Relaxed structures from a DFT study of gaseous GaMe(NEt2); name: (diethylamido)(methyl)gallium

They can include metastable forms and fragments. An ion may have rearranged or come apart. Learned potentials proposed many of the starting structures.

The neutral form of GaMe(NEt2) (5 C, 1 Ga, 13 H and 1 N atoms, doublet), relaxed in ωB97X-D3(BJ):
20
pbc="F F F"
Ga -0.493 -1.257 -1.21
C -2.34 -0.777 -1.803
H -2.959 -0.544 -0.921
H -2.297 0.118 -2.445
H -2.813 -1.594 -2.366
C 2.436 -1.325 -0.036
C 1.681 -0.08 0.405
N 0.349 0.015 -0.168
C -0.363 1.234 0.199
C -0.919 1.231 1.625
H 2.543 -1.358 -1.132
H 1.912 -2.242 0.279
H 3.444 -1.343 0.406
H 2.266 0.818 0.12
H 1.632 -0.07 1.511
H -1.197 1.386 -0.506
H 0.31 2.104 0.067
H -1.633 0.402 1.757
H -1.441 2.176 1.846
H -0.12 1.108 2.373

The cation of GaMe(NEt2) (5 C, 1 Ga, 13 H and 1 N atoms, charge +1, singlet), relaxed in ωB97X-D3(BJ):
20
pbc="F F F"
Ga 0.719 -0.764 -0.019
C 2.022 -2.154 -0.049
H 1.789 -2.881 0.743
H 3.021 -1.729 0.126
H 1.999 -2.66 -1.026
C 0.734 1.34 -1.921
C -0.44 1.586 -0.986
N -0.486 0.518 0.011
C -1.531 0.52 1.033
C -1.346 -0.69 1.935
H 1.693 1.349 -1.366
H 0.622 0.375 -2.455
H 0.822 2.112 -2.697
H -0.334 2.561 -0.48
H -1.387 1.606 -1.551
H -1.473 1.452 1.62
H -2.522 0.493 0.549
H -1.434 -1.633 1.358
H -0.364 -0.658 2.447
H -2.104 -0.743 2.728

The anion of GaMe(NEt2) (5 C, 1 Ga, 13 H and 1 N atoms, charge -1, singlet), relaxed in ωB97X-D3(BJ):
20
pbc="F F F"
Ga -0.746 1.592 1.429
C 0.032 3.008 0.093
H -0.367 2.893 -0.934
H 1.136 2.934 0.031
H -0.215 4.029 0.439
C -0.56 -0.22 -1.995
C 0.432 -0.075 -0.828
N -0.199 -0.022 0.47
C -0.53 -1.317 1.015
C 0.666 -2.073 1.62
H -1.177 -1.127 -1.883
H -1.24 0.647 -2.013
H -0.041 -0.279 -2.97
H 1.015 0.847 -0.987
H 1.168 -0.908 -0.893
H -1.016 -1.978 0.261
H -1.279 -1.169 1.814
H 1.093 -1.485 2.448
H 0.366 -3.064 2.009
H 1.463 -2.232 0.874
